Relaxed point defects in TmMg2 (P63/mmc)

Each is one defect in a periodic cell, named by the atoms that it adds and removes. Nearby atoms may have rearranged, and its site needn't be the most stable one. Unless it was free, the lattice is the bulk crystal's, which may come from another functional.

One interstitial H atom (HMg8Tm4), relaxed in r2SCAN with the lattice free:
13
Lattice="3.0091 5.1704 0 3.0091 -5.1704 0 0 0 -9.745" pbc="T T T"
Tm 3.008 -1.767 -9.124
H 3.008 -2.796 -7.305
Mg 1.537 0.899 -7.305
Mg 4.479 0.899 -7.305
Mg 3.008 3.418 -7.305
Tm 3.008 -1.767 -5.487
Mg 3.008 5.127 -4.86
Tm 3.008 1.684 -4.225
Mg 3.008 -3.45 -2.433
Mg 1.536 -0.922 -2.433
Mg 4.48 -0.922 -2.433
Tm 3.008 1.684 -0.64
Mg 3.008 5.127 -0.005
